Relaxed structures from a DFT study of B substituting for Si at the coincidence interface of B20 CoSi(001) with O-terminated α-quartz SiO2(0001)

They can include metastable forms and reference structures, such as a clean host or a free molecule. Learned potentials proposed many of the starting structures, and made any amorphous part.

A periodic cell (BCo81O84Si115), relaxed in r2SCAN with the first 53 atoms held:
281
Lattice="8.7644 0 0 -4.3822 17.5288 0 0.4487 0.4788 22.386" pbc="T T T"
Si 4.961 2.106 0.055
Si 5.24 7.024 0.192
Co 1.742 8.999 0.379
Si 0.798 11.449 0.407
Si 0.875 2.585 0.453
Si -3.545 15.672 0.505
Si 0.904 15.664 0.513
Co 1.72 0.313 0.612
Co 6.08 4.742 0.554
Co 1.71 4.808 0.555
Si 0.775 6.864 0.585
Co 6.117 9.206 0.722
Co 1.696 13.531 0.729
Co 6.09 0.322 0.773
Co -2.66 13.545 0.801
Si -0.496 4.602 1.247
Si 8.269 0.207 1.279
Si -0.508 8.976 1.32
Si 3.877 13.313 1.329
Si 3.868 0.141 1.441
Co 3.057 2.437 1.383
Si 3.843 4.599 1.356
Co -1.408 6.84 1.446
Co 3.075 6.915 1.446
Si 3.875 9.056 1.356
Co -1.292 11.284 1.366
Si -0.504 13.457 1.439
Co 7.423 2.461 1.516
Co 2.893 11.208 1.535
Co -1.381 15.606 1.588
Co 3.031 15.618 1.562
Si 5.923 9.866 20.24
Si 1.779 1.91 20.289
Si 1.935 6.838 20.293
Si 1.665 12.05 20.29
Si -2.712 14.77 20.303
Si 1.408 17.558 20.334
Si 5.902 5.007 20.362
O 5.599 11.293 20.96
O 2.257 5.487 21.055
O 2.32 0.68 21.152
O 5.605 1.396 21.216
O 0.958 2.953 21.24
O -2.026 13.551 21.185
O 5.63 6.295 21.336
O 5.339 15.816 21.296
O 1.158 16.252 21.252
O 1.503 8 21.426
O 6.083 8.739 21.401
O 1.635 10.843 21.438
O 1.351 13.187 21.415
O 6.093 3.86 21.544
Si -2.283 12.115 22.076
Co 0.841 1.572 2.688
Co 5.194 1.596 2.737
Si 1.71 3.805 2.694
Si 6.04 3.8 2.658
Co 0.84 5.948 2.714
Co 5.184 5.958 2.691
Si 1.69 8.204 2.698
Si 6.04 8.179 2.736
Co 0.754 10.289 2.701
Co 5.193 10.339 2.8
Si -2.738 12.514 2.783
Si 1.659 12.567 2.794
Co 0.805 14.728 2.842
Co 5.154 14.713 2.785
Si -2.719 16.95 2.785
Si 1.691 16.947 2.813
Si -1.329 5.96 3.53
Si 3.067 5.988 3.548
Si 3.056 1.599 3.562
Si 7.45 1.6 3.571
Co -0.402 3.735 3.602
Co 3.938 3.726 3.609
Co -0.444 8.104 3.625
Si -1.358 10.36 3.551
Si 3.042 10.364 3.595
Si -1.353 14.739 3.648
Si 3.045 14.737 3.635
Co 3.938 8.129 3.651
Co -0.464 12.485 3.674
Co 3.91 12.485 3.697
Co -0.449 16.884 3.699
Co 3.949 16.892 3.678
Co 1.744 0.287 4.941
Co 6.15 0.277 4.943
Si 5.269 2.414 4.94
Co 1.762 4.648 4.881
Co 6.135 4.641 4.865
Si 0.885 6.792 4.936
Si 5.256 6.78 4.93
Co 1.736 9.044 4.896
Co 6.093 9.037 4.912
Si 0.883 2.415 4.957
Si 0.854 11.171 4.971
Si 5.229 11.18 5.013
Co -2.672 13.415 4.953
Co 1.733 13.407 4.968
Si -3.529 15.569 5.019
Si 0.871 15.581 5.019
Si -0.49 4.612 5.736
Si 3.897 4.599 5.743
Si -0.53 8.991 5.749
Si 3.869 0.23 5.834
Si 8.265 0.222 5.83
Co 3.03 2.447 5.839
Co 7.407 2.471 5.811
Co -1.377 6.834 5.775
Co 3.021 6.85 5.813
Si 3.861 9.005 5.799
Si -0.527 13.371 5.803
Si 3.859 13.371 5.85
Co -1.397 11.221 5.851
Co 2.974 11.248 5.89
Co -1.392 15.645 5.872
Co 3.007 15.64 5.871
Co 5.234 1.531 7.065
Co 0.782 1.551 7.105
Si 1.71 3.757 7.128
Co 0.846 5.927 7.078
Co 5.214 5.925 7.073
Si 6.061 8.174 7.116
Co 0.824 10.25 7.071
Co 0.796 14.707 7.102
Si 6.108 3.745 7.18
Si 1.714 8.155 7.157
Co 5.139 10.321 7.16
Si -2.744 12.554 7.218
Co 5.158 14.721 7.167
Si -2.703 16.949 7.226
Si 1.629 12.511 7.294
Si 1.709 16.972 7.291
Co 3.964 3.763 7.925
Si -1.285 6.014 7.928
Si 3.068 5.977 7.944
Co -0.444 8.114 7.947
Si -1.335 14.703 7.916
Si 2.904 14.717 7.93
Si 7.422 1.544 7.994
Co -0.4 3.787 7.963
Si -1.227 10.426 8.045
Co -0.545 12.555 7.986
Si 3.196 1.614 8.075
Co 3.917 8.118 8.085
Si 2.98 10.401 8.054
Co -0.413 16.902 8.123
Co 3.86 12.585 8.164
Co 3.92 16.876 8.18
Co 1.72 0.407 9.232
Co 6.193 4.74 9.21
Co 6.162 9.085 9.197
Co 1.733 4.67 9.262
Si 5.323 6.819 9.338
Co -2.686 13.405 9.347
Si 0.855 6.839 9.431
Co 1.807 8.946 9.412
Co 0.761 11.124 9.414
Si 5.319 11.173 9.428
Co 1.493 13.428 9.446
Co 1.694 16.021 9.422
Si 0.81 2.459 9.521
Co 5.408 0.893 9.583
Si -2.891 15.725 9.66
Co 3.897 14.685 9.816
Co 7.212 2.663 9.863
Si 4.058 4.69 9.932
Co -0.608 15.102 9.944
Si -0.474 9.144 10.028
Co 3.11 2.533 10.101
Co -1.296 7.017 10.129
Si -0.477 4.751 10.16
Co 3.006 6.706 10.232
Si 4.048 9.079 10.188
Co 3.067 11.2 10.176
Si 3.115 17.614 10.196
Si -0.702 12.73 10.331
B 4.368 12.886 10.438
Si -0.856 17.545 10.487
Si 1.61 14.736 11.218
Si 5.662 2.131 11.381
Si 1.921 5.123 11.413
Si 1.61 9.983 11.389
O 4.054 8.084 11.603
O 3.791 17.692 11.715
O 4.119 12.497 11.771
O 0.224 4.963 11.88
O -1.126 12.232 11.877
O 4.237 2.726 12.008
O 7.152 6.828 11.99
O 0.07 9.928 12.081
O 0.19 15.017 12.059
O -1.104 17.248 12.123
O 2.632 14.572 12.495
O 6.515 1.891 12.779
O 2.535 4.527 12.795
O 2.397 9.653 12.805
Si -0.676 5.985 12.928
Si -0.58 11.162 12.957
Si 3.698 13.485 13.029
Si 7.869 1.02 13.068
Si 3.58 8.591 13.096
Si -0.463 16.111 13.084
Si 3.64 3.478 13.336
O 0.351 1.949 13.543
O 4.975 14.269 13.589
O 0.466 6.832 13.691
O 4.778 9.322 13.851
O -1.659 10.449 13.894
O 0.531 11.91 13.852
O 7.351 4.993 13.964
O 3.02 7.374 13.992
O -1.466 15.301 14.043
O 0.649 16.827 13.983
O 4.791 4.275 14.097
O 2.901 2.378 14.237
O 3.055 12.588 14.196
O 3.159 17.547 14.293
Si 1.41 2.044 14.782
Si 1.636 7.043 14.778
Si 6.025 9.673 14.798
Si -2.72 14.582 14.756
Si 6.137 4.578 14.938
Si 1.689 12.161 14.949
Si 1.806 17.111 15.061
O 1.463 0.622 15.506
O 6.572 8.312 15.492
O -2.347 13.184 15.492
O 1.852 5.708 15.636
O 6.552 3.248 15.741
O 1.224 8.271 15.738
O 2.01 10.798 15.734
O 1.027 3.207 15.836
O 5.83 5.798 15.948
O -3.298 15.571 15.886
O 2.143 15.76 15.859
O 5.681 0.76 16.044
O 5.582 10.693 15.963
O 1.206 13.307 15.985
Si 6.122 7.232 16.624
Si 1.494 9.576 16.641
Si 5.92 12.128 16.619
Si -3.083 16.998 16.616
Si 1.422 4.538 16.664
Si 6.038 2.143 16.807
Si 1.54 14.643 16.85
O 4.748 7.723 17.321
O 4.549 12.594 17.329
O 0.109 10.001 17.355
O 0.1 4.962 17.485
O 0.207 15.214 17.548
O -1.716 17.022 17.479
O 4.351 17.222 17.507
O 4.726 2.702 17.551
O 2.689 4.349 17.643
O 7.298 7.076 17.726
O 2.631 9.276 17.735
O -1.653 11.958 17.706
O 7.236 1.88 17.849
O 2.646 14.306 17.974
Si 3.826 8.454 18.426
Si -0.624 10.948 18.434
Si -0.647 16.277 18.436
Si 3.787 3.571 18.537
Si -0.536 6.014 18.533
Si 3.8 13.341 18.547
Si 8.182 0.786 18.575
O 0.726 1.524 19.122
O 0.338 17.382 19.106
O 4.729 9.519 19.239
O 0.472 11.833 19.231
O 4.736 4.636 19.334
O 0.651 6.794 19.283
O 4.912 14.183 19.335
O 3.208 7.383 19.447
O -1.435 9.996 19.459
O 3.061 12.258 19.515
O -1.488 15.412 19.5
O 3.055 2.624 19.585
O 7.289 5.207 19.58
O 2.907 17.585 19.712

A periodic cell (BCo81O84Si115), relaxed in r2SCAN with the first 53 atoms held:
281
Lattice="8.7644 0 0 -4.3822 17.5288 0 0.4487 0.4788 22.386" pbc="T T T"
Si 4.961 2.106 0.055
Si 5.24 7.024 0.192
Co 1.742 8.999 0.379
Si 0.798 11.449 0.407
Si 0.875 2.585 0.453
Si -3.545 15.672 0.505
Si 0.904 15.664 0.513
Co 1.72 0.313 0.612
Co 6.08 4.742 0.554
Co 1.71 4.808 0.555
Si 0.775 6.864 0.585
Co 6.117 9.206 0.722
Co 1.696 13.531 0.729
Co 6.09 0.322 0.773
Co -2.66 13.545 0.801
Si -0.496 4.602 1.247
Si 8.269 0.207 1.279
Si -0.508 8.976 1.32
Si 3.877 13.313 1.329
Si 3.868 0.141 1.441
Co 3.057 2.437 1.383
Si 3.843 4.599 1.356
Co -1.408 6.84 1.446
Co 3.075 6.915 1.446
Si 3.875 9.056 1.356
Co -1.292 11.284 1.366
Si -0.504 13.457 1.439
Co 7.423 2.461 1.516
Co 2.893 11.208 1.535
Co -1.381 15.606 1.588
Co 3.031 15.618 1.562
Si 5.923 9.866 20.24
Si 1.779 1.91 20.289
Si 1.935 6.838 20.293
Si 1.665 12.05 20.29
Si -2.712 14.77 20.303
Si 1.408 17.558 20.334
Si 5.902 5.007 20.362
O 5.599 11.293 20.96
O 2.257 5.487 21.055
O 2.32 0.68 21.152
O 5.605 1.396 21.216
O 0.958 2.953 21.24
O -2.026 13.551 21.185
O 5.63 6.295 21.336
O 5.339 15.816 21.296
O 1.158 16.252 21.252
O 1.503 8 21.426
O 6.083 8.739 21.401
O 1.635 10.843 21.438
O 1.351 13.187 21.415
O 6.093 3.86 21.544
Si -2.283 12.115 22.076
Co 0.835 1.566 2.688
Co 5.191 1.589 2.738
Si 1.706 3.798 2.69
Si 6.035 3.793 2.653
Co 0.837 5.944 2.709
Co 5.183 5.955 2.684
Si 1.688 8.201 2.692
Si 6.04 8.176 2.729
Co 0.756 10.288 2.696
Co 5.198 10.344 2.792
Si -2.732 12.52 2.784
Si 1.663 12.567 2.794
Co 0.808 14.725 2.846
Co 5.152 14.71 2.79
Si -2.724 16.942 2.788
Si 1.688 16.94 2.816
Si -1.332 5.952 3.524
Si 3.064 5.978 3.541
Si -1.354 10.361 3.546
Si 3.051 1.587 3.559
Si 7.441 1.587 3.571
Co -0.407 3.726 3.595
Co 3.933 3.714 3.603
Co -0.444 8.1 3.618
Co 3.939 8.121 3.636
Si 3.045 10.36 3.586
Si -1.348 14.736 3.648
Si 3.043 14.734 3.644
Co -0.457 12.487 3.677
Co 3.914 12.49 3.702
Co -0.444 16.873 3.705
Co 3.94 16.877 3.688
Co 1.735 0.275 4.939
Si 5.26 2.4 4.937
Co 1.755 4.636 4.872
Co 6.128 4.629 4.856
Si 0.88 6.78 4.924
Si 5.254 6.767 4.917
Co 1.733 9.033 4.884
Co 6.101 9.028 4.898
Co 6.136 0.255 4.957
Si 0.872 2.401 4.951
Si 0.858 11.165 4.962
Si 5.245 11.18 4.993
Co -2.662 13.425 4.959
Co 1.733 13.405 4.975
Si -3.549 15.56 5.038
Si 0.877 15.559 5.053
Si -0.5 4.597 5.724
Si 3.888 4.581 5.734
Si -0.529 8.985 5.74
Si 3.857 0.22 5.837
Si 8.245 0.203 5.831
Co 3.014 2.432 5.833
Co 7.398 2.458 5.802
Co -1.377 6.821 5.763
Co 3.016 6.831 5.797
Si 3.869 8.98 5.768
Co -1.377 11.233 5.85
Si -0.49 13.385 5.815
Co 2.974 11.228 5.852
Si 3.845 13.371 5.864
Co -1.38 15.635 5.862
Co 2.996 15.589 5.957
Co 0.77 1.542 7.101
Co 5.2 1.527 7.064
Si 1.695 3.743 7.117
Co 0.835 5.907 7.061
Co 5.205 5.907 7.056
Si 1.696 8.13 7.135
Si 6.059 8.148 7.092
Co 0.818 10.248 7.061
Co 5.162 10.296 7.115
Si 6.094 3.731 7.167
Si -2.729 12.544 7.18
Co 0.907 14.678 7.195
Co 5.109 14.721 7.204
Si -2.713 16.935 7.213
Si 1.678 12.494 7.335
Si 1.668 16.971 7.288
Si -1.352 14.676 7.844
Co 3.948 3.744 7.916
Co -0.415 3.777 7.948
Si 3.053 5.949 7.925
Si -1.294 5.994 7.914
Co -0.449 8.093 7.93
Si 2.995 10.296 7.929
B 2.93 14.815 7.889
Si 7.398 1.539 7.99
Co 3.905 8.075 8.038
Si -1.236 10.425 8.029
Co 3.915 12.508 8.04
Co -0.523 12.597 8.02
Si 3.159 1.602 8.068
Co 3.891 16.896 8.087
Co -0.467 16.852 8.19
Co 1.68 0.382 9.221
Co 6.181 4.722 9.195
Co 6.14 9.051 9.165
Co 1.717 4.655 9.253
Si 5.313 6.799 9.32
Co -2.735 13.357 9.298
Co 1.76 15.923 9.309
Si 0.838 6.807 9.415
Co 1.77 8.918 9.383
Si 5.239 11.11 9.434
Co 1.929 13.413 9.448
Si 0.787 2.452 9.506
Co 0.671 11.102 9.457
Co 3.948 14.886 9.542
Co 5.462 0.831 9.575
Si -2.71 15.69 9.627
Co -0.417 14.657 9.823
Co 7.206 2.667 9.856
Si 4.049 4.678 9.918
Si -0.502 9.119 9.984
Co 2.926 11.097 9.961
Co 3.076 2.529 10.099
Co -1.311 6.995 10.122
Si 4.013 9.036 10.137
Si -0.489 4.733 10.159
Co 2.993 6.683 10.214
Si 3.146 17.511 10.175
Si -0.888 12.507 10.376
Si 4.057 12.934 10.528
Si -0.872 17.707 10.466
Si 1.703 14.774 11.195
Si 5.678 2.098 11.368
Si 1.914 5.105 11.406
Si 1.569 10.015 11.4
O 4.038 8.079 11.569
O 3.799 17.649 11.698
O 0.221 4.952 11.88
O 0.184 14.998 11.891
O 4.255 2.721 11.989
O 7.136 6.798 11.978
O -1.24 12.13 11.957
O -1.13 17.18 12.031
O 0.122 9.926 12.226
O 4.307 12.815 12.154
O 2.554 14.73 12.593
O 2.495 9.753 12.747
O 6.517 1.848 12.768
O 2.535 4.504 12.783
Si -0.691 5.966 12.926
Si -0.472 16.041 12.98
Si 7.865 0.969 13.056
Si 3.599 8.62 13.063
Si -0.577 11.145 13.057
Si 3.641 3.453 13.32
Si 3.646 13.756 13.287
O 0.342 1.901 13.538
O 0.439 6.82 13.697
O 4.835 9.284 13.82
O 0.501 12.007 13.89
O 4.77 14.676 13.947
O -1.464 15.195 13.925
O 0.62 16.765 13.906
O 7.333 4.971 13.957
O 2.982 7.423 13.952
O -1.596 10.42 14.045
O 4.775 4.252 14.105
O 2.897 2.334 14.195
O 3.13 17.498 14.274
O 2.967 12.822 14.404
Si 1.407 2.032 14.766
Si 1.619 7.068 14.764
Si 6.018 9.644 14.844
Si -2.669 14.634 14.848
Si 6.129 4.545 14.938
Si 1.613 12.234 15.041
Si 1.76 17.062 15.01
O -2.407 13.134 15.421
O 1.448 0.623 15.524
O 6.552 8.279 15.531
O 1.86 5.746 15.641
O 6.543 3.201 15.718
O 1.205 8.303 15.714
O 1.982 10.832 15.736
O 1.048 3.232 15.787
O 2.085 15.709 15.82
O 5.634 0.72 15.99
O 5.828 5.753 15.964
O 5.509 10.662 15.99
O 1.051 13.289 16.136
O -2.92 15.572 16.123
Si 1.44 4.548 16.644
Si 6.111 7.187 16.647
Si 1.488 9.593 16.635
Si 5.882 12.115 16.6
Si -2.999 17.067 16.708
Si 6.018 2.089 16.774
Si 1.481 14.662 16.89
O 4.738 7.679 17.342
O 4.532 12.63 17.318
O 0.112 10.005 17.369
O 4.728 2.67 17.542
O 0.12 4.944 17.487
O 4.381 17.192 17.535
O 2.713 4.339 17.611
O 0.172 15.315 17.556
O -1.686 17.266 17.619
O 7.293 7.041 17.74
O 2.642 9.272 17.708
O -1.673 11.951 17.675
O 7.221 1.812 17.805
O 2.621 14.343 17.991
Si 3.825 8.452 18.423
Si -0.634 10.963 18.428
Si 3.796 3.557 18.522
Si -0.527 5.988 18.539
Si 3.783 13.365 18.543
Si -0.664 16.358 18.474
Si 8.182 0.766 18.58
O 0.704 1.54 19.131
O 0.349 17.432 19.127
O 4.732 9.517 19.234
O 0.457 11.847 19.239
O 4.746 4.622 19.322
O 0.653 6.784 19.284
O 4.903 14.185 19.344
O 3.202 7.395 19.453
O -1.439 10.008 19.457
O 3.05 12.265 19.5
O -1.508 15.441 19.491
O 3.047 2.629 19.576
O 7.3 5.186 19.592
O 2.913 17.573 19.724

A periodic cell (BCo81O84Si115), relaxed in r2SCAN with the first 53 atoms held:
281
Lattice="8.7644 0 0 -4.3822 17.5288 0 0.4487 0.4788 22.386" pbc="T T T"
Si 4.961 2.106 0.055
Si 5.24 7.024 0.192
Co 1.742 8.999 0.379
Si 0.798 11.449 0.407
Si 0.875 2.585 0.453
Si -3.545 15.672 0.505
Si 0.904 15.664 0.513
Co 1.72 0.313 0.612
Co 6.08 4.742 0.554
Co 1.71 4.808 0.555
Si 0.775 6.864 0.585
Co 6.117 9.206 0.722
Co 1.696 13.531 0.729
Co 6.09 0.322 0.773
Co -2.66 13.545 0.801
Si -0.496 4.602 1.247
Si 8.269 0.207 1.279
Si -0.508 8.976 1.32
Si 3.877 13.313 1.329
Si 3.868 0.141 1.441
Co 3.057 2.437 1.383
Si 3.843 4.599 1.356
Co -1.408 6.84 1.446
Co 3.075 6.915 1.446
Si 3.875 9.056 1.356
Co -1.292 11.284 1.366
Si -0.504 13.457 1.439
Co 7.423 2.461 1.516
Co 2.893 11.208 1.535
Co -1.381 15.606 1.588
Co 3.031 15.618 1.562
Si 5.923 9.866 20.24
Si 1.779 1.91 20.289
Si 1.935 6.838 20.293
Si 1.665 12.05 20.29
Si -2.712 14.77 20.303
Si 1.408 17.558 20.334
Si 5.902 5.007 20.362
O 5.599 11.293 20.96
O 2.257 5.487 21.055
O 2.32 0.68 21.152
O 5.605 1.396 21.216
O 0.958 2.953 21.24
O -2.026 13.551 21.185
O 5.63 6.295 21.336
O 5.339 15.816 21.296
O 1.158 16.252 21.252
O 1.503 8 21.426
O 6.083 8.739 21.401
O 1.635 10.843 21.438
O 1.351 13.187 21.415
O 6.093 3.86 21.544
Si -2.283 12.115 22.076
Co 0.837 1.569 2.688
Co 5.192 1.593 2.738
Si 1.708 3.802 2.693
Si 6.038 3.797 2.657
Co 0.838 5.946 2.713
Co 5.185 5.956 2.69
Si 1.69 8.201 2.697
Si 6.042 8.177 2.736
Co 0.755 10.287 2.699
Co 5.198 10.338 2.799
Si -2.734 12.513 2.782
Si 1.663 12.567 2.795
Co 0.806 14.726 2.842
Co 5.154 14.71 2.785
Si -2.721 16.946 2.785
Si 1.689 16.945 2.814
Si -1.329 5.958 3.531
Si 3.067 5.983 3.546
Si 3.053 1.594 3.56
Si 7.445 1.596 3.572
Co -0.405 3.732 3.6
Co 3.935 3.721 3.607
Co -0.443 8.1 3.626
Co 3.942 8.121 3.647
Si -1.354 10.358 3.553
Si 3.045 10.357 3.591
Si -1.351 14.736 3.647
Si 3.044 14.734 3.636
Co -0.459 12.483 3.676
Co 3.915 12.479 3.696
Co -0.449 16.88 3.7
Co 3.945 16.888 3.679
Co 1.74 0.281 4.938
Co 6.136 0.27 4.947
Si 5.263 2.409 4.942
Co 1.76 4.642 4.877
Co 6.134 4.636 4.863
Si 0.887 6.787 4.936
Si 5.26 6.775 4.931
Co 1.74 9.034 4.891
Co 6.105 9.028 4.914
Si 0.877 2.409 4.954
Si 0.86 11.167 4.965
Si 5.243 11.171 5.01
Co -2.661 13.41 4.953
Co 1.737 13.405 4.974
Si -3.535 15.563 5.017
Si 0.87 15.571 5.03
Si -0.492 4.606 5.733
Si 3.895 4.591 5.74
Si 3.861 0.224 5.838
Si 8.249 0.218 5.827
Co 3.019 2.44 5.835
Co 7.403 2.466 5.808
Co -1.368 6.832 5.782
Co 3.019 6.839 5.81
Si -0.524 8.982 5.755
Si 3.871 8.984 5.789
Si -0.509 13.372 5.807
Si 3.869 13.354 5.839
Co -1.381 11.224 5.862
Co 2.972 11.227 5.873
Co -1.389 15.644 5.863
Co 2.999 15.62 5.883
Co 0.776 1.548 7.103
Co 5.21 1.531 7.068
Si 1.703 3.751 7.125
Co 0.844 5.915 7.074
Co 5.217 5.914 7.069
Si 6.083 8.16 7.126
Co 0.821 10.244 7.053
Co 5.162 10.287 7.145
Co 0.823 14.699 7.131
Si 6.103 3.738 7.173
Si 1.712 8.143 7.173
Si -2.731 12.536 7.211
Co 5.151 14.716 7.162
Si -2.718 16.935 7.222
Si 1.645 12.494 7.342
Si 1.681 16.965 7.29
Co 3.957 3.751 7.921
Si -1.277 6.011 7.935
Si 3.065 5.956 7.936
Si -1.364 14.679 7.868
Si 7.406 1.547 7.999
Co -0.404 3.783 7.957
Co -0.416 8.114 7.981
Si 2.983 10.308 7.987
Co -0.532 12.584 8.015
Si 2.949 14.663 7.954
Si 3.164 1.607 8.065
Co 3.918 8.081 8.054
Si -1.206 10.421 8.078
Co 3.898 12.467 8.059
Co 3.892 16.911 8.105
Co -0.446 16.869 8.174
Co 1.694 0.388 9.225
Co 6.194 4.724 9.201
Co 6.191 9.062 9.21
Co 1.73 4.661 9.265
Si 5.331 6.802 9.332
Co -2.726 13.38 9.339
Si 0.853 6.82 9.45
Co 0.752 11.098 9.4
Co 1.692 15.975 9.405
Si 0.804 2.459 9.514
Co 1.763 8.937 9.451
Si 5.274 11.116 9.468
Co 5.479 0.848 9.581
Co 1.866 13.313 9.598
Si -2.672 15.711 9.719
Co 3.97 15.016 9.819
Co 7.222 2.674 9.872
Si 4.061 4.679 9.927
Co -0.497 14.82 9.885
Co 3.101 2.526 10.096
Co -1.298 7.006 10.137
Si 4.053 9.015 10.137
Si -0.458 9.158 10.139
Co 2.948 11.021 10.069
Si -0.477 4.74 10.168
Co 3.009 6.685 10.23
Si 3.165 17.512 10.209
Si -0.731 12.599 10.332
Si 4.056 12.936 10.535
Si -0.849 17.665 10.46
Si 1.666 14.742 11.258
Si 5.686 2.115 11.379
Si 1.918 5.113 11.417
B 1.562 9.85 11.389
O 4.035 8.069 11.575
O 3.807 17.678 11.733
O 0.224 4.963 11.895
O 0.15 9.841 11.875
O -1.122 12.098 11.876
O 4.253 2.723 11.992
O 7.123 6.801 11.991
O 0.162 15.004 11.97
O -1.111 17.227 12.054
O 4.274 12.735 12.165
O 2.365 9.76 12.525
O 2.537 14.693 12.646
O 6.504 1.855 12.791
O 2.533 4.504 12.793
Si -0.713 5.956 12.936
Si -0.526 11.012 12.904
Si 3.498 8.685 12.997
Si -0.48 16.089 13.02
Si 7.857 0.988 13.089
Si 3.633 3.446 13.325
Si 3.635 13.695 13.295
O 0.327 1.927 13.569
O 0.383 6.82 13.74
O 4.676 9.419 13.795
O -1.603 10.206 13.766
O 7.313 4.942 13.949
O 2.895 7.51 13.919
O 0.534 11.758 13.854
O 4.772 14.607 13.94
O 0.617 16.81 13.936
O -1.494 15.276 13.968
O 4.76 4.242 14.123
O 2.892 2.325 14.197
O 3.133 17.51 14.305
O 2.953 12.751 14.402
Si 5.989 9.625 14.712
Si 1.406 2.041 14.784
Si 1.584 7.078 14.774
Si 6.121 4.519 14.946
Si -2.684 14.651 14.861
Si 1.598 12.152 15.017
Si 1.767 17.057 15.039
O 6.446 8.234 15.41
O -2.351 13.171 15.441
O 1.447 0.633 15.543
O 1.893 5.754 15.627
O 6.54 3.171 15.715
O 1.062 3.246 15.803
O 1.165 8.287 15.752
O 2.008 10.799 15.78
O 2.074 15.672 15.799
O 5.66 10.689 15.876
O 5.831 5.722 15.983
O 0.992 13.257 16.044
O 5.652 0.689 16.053
O -3.004 15.575 16.128
Si 1.45 4.571 16.644
Si 6.095 7.186 16.606
Si 5.936 12.116 16.581
Si 1.482 9.567 16.67
Si -3.018 17.068 16.718
Si 6.013 2.085 16.797
Si 1.464 14.604 16.843
O 4.739 7.676 17.334
O 4.569 12.561 17.318
O 0.106 9.994 17.387
O 4.711 2.679 17.533
O 0.12 4.984 17.463
O 4.363 17.214 17.541
O 2.708 4.364 17.63
O 0.178 15.268 17.551
O -1.684 17.226 17.608
O 7.308 7.086 17.68
O 2.631 9.24 17.74
O -1.651 11.954 17.684
O 7.208 1.843 17.848
O 2.623 14.249 17.914
Si 3.834 8.432 18.433
Si -0.629 10.96 18.442
Si 3.79 3.564 18.525
Si -0.534 6.028 18.512
Si 3.804 13.326 18.522
Si -0.651 16.328 18.463
Si 8.174 0.782 18.594
O 0.708 1.546 19.129
O 0.362 17.408 19.113
O 4.742 9.509 19.225
O 0.464 11.852 19.236
O 4.744 4.617 19.33
O 0.654 6.802 19.275
O 4.904 14.181 19.327
O 3.221 7.376 19.468
O -1.433 10.01 19.471
O 3.058 12.253 19.505
O -1.5 15.43 19.493
O 3.047 2.626 19.574
O 7.28 5.229 19.559
O 2.918 17.578 19.739
